Relaxed surfaces of Ac5As4In (Cmcm)

Miller indices refer to the conventional cell with roughly a = 4.5 Å, b = 63.8 Å, c = 4.5 Å. A slab's termination, or an adsorbate's site, needn't be the most stable one. Unless it was free, the lattice is the bulk crystal's, which may come from another functional.

A (010) slab (10 Ac, 8 As and 2 In atoms), relaxed in RPBE with the first 16 atoms held:
20
Lattice="4.5985 0 0 0 4.624 0 0 0 45.5578" pbc="T T F"
Ac 0 1.156 6.821
In 2.299 3.468 7.696
In 2.299 1.156 9.613
Ac 0 3.468 10.582
As 0 3.468 13.722
Ac 2.299 1.156 13.827
As 2.299 1.156 16.946
Ac 0 3.468 17.025
Ac 2.299 1.156 20.239
As 0 3.468 20.203
As 2.299 1.156 23.444
Ac 0 3.468 23.457
Ac 2.299 1.156 26.673
As 0 3.468 26.686
As 2.299 1.156 29.927
Ac 0 3.468 29.891
As 0 3.468 33.147
Ac 2.299 1.156 33.158
Ac 0 3.468 36.28
As 2.299 1.156 36.367

A (010) slab with H added as an adsorbate (20 Ac, 16 As, 1 H and 4 In atoms), relaxed in RPBE with the first 34 atoms held:
41
Lattice="4.5985 4.624 0 -4.5985 4.624 0 0 0 45.5578" pbc="T T F"
As -2.299 5.78 6.716
As 2.299 5.78 6.716
Ac 0 3.468 6.772
Ac 0 8.092 6.772
As 0 3.468 9.874
As 0 8.092 9.874
Ac -2.299 5.78 9.953
Ac 2.299 5.78 9.953
As -2.299 5.78 13.131
As 2.299 5.78 13.131
Ac 0 3.468 13.166
Ac 0 8.092 13.166
As 0 3.468 16.371
Ac -2.299 5.78 16.384
Ac 2.299 5.78 16.384
As 0 8.092 16.371
Ac 0 3.468 19.601
As -2.299 5.78 19.614
As 2.299 5.78 19.614
Ac 0 8.092 19.601
Ac -2.299 5.78 22.819
Ac 2.299 5.78 22.819
As 0 3.468 22.855
As 0 8.092 22.855
Ac 0 3.468 26.033
Ac 0 8.092 26.033
As -2.299 5.78 26.112
As 2.299 5.78 26.112
Ac -2.299 5.78 29.231
Ac 2.299 5.78 29.231
As 0 3.468 29.335
As 0 8.092 29.335
Ac 0 3.468 32.476
Ac 0 8.092 32.476
In -2.299 5.78 33.323
In 2.299 5.78 33.548
In 2.299 3.284 35.322
In -2.299 3.652 35.322
Ac -0.227 1.156 36.412
Ac 0.227 5.78 36.412
H 2.299 5.78 37.661

A (010) slab with H added as an adsorbate (20 Ac, 16 As, 1 H and 4 In atoms), relaxed in RPBE with the first 34 atoms held:
41
Lattice="4.5985 4.624 0 -4.5985 4.624 0 0 0 45.5578" pbc="T T F"
As -2.299 5.78 6.716
As 2.299 5.78 6.716
Ac 0 3.468 6.772
Ac 0 8.092 6.772
As 0 3.468 9.874
As 0 8.092 9.874
Ac -2.299 5.78 9.953
Ac 2.299 5.78 9.953
As -2.299 5.78 13.131
As 2.299 5.78 13.131
Ac 0 3.468 13.166
Ac 0 8.092 13.166
As 0 3.468 16.371
Ac -2.299 5.78 16.384
Ac 2.299 5.78 16.384
As 0 8.092 16.371
Ac 0 3.468 19.601
As -2.299 5.78 19.614
As 2.299 5.78 19.614
Ac 0 8.092 19.601
Ac -2.299 5.78 22.819
Ac 2.299 5.78 22.819
As 0 3.468 22.855
As 0 8.092 22.855
Ac 0 3.468 26.033
Ac 0 8.092 26.033
As -2.299 5.78 26.112
As 2.299 5.78 26.112
Ac -2.299 5.78 29.231
Ac 2.299 5.78 29.231
As 0 3.468 29.335
As 0 8.092 29.335
Ac 0 3.468 32.476
Ac 0 8.092 32.476
In -2.293 5.786 33.44
In 2.306 5.774 33.44
H 0.149 8.092 35.032
In -2.053 3.468 35.384
In 2.023 3.468 35.398
Ac -0.022 0.939 36.184
Ac -0.022 5.997 36.184
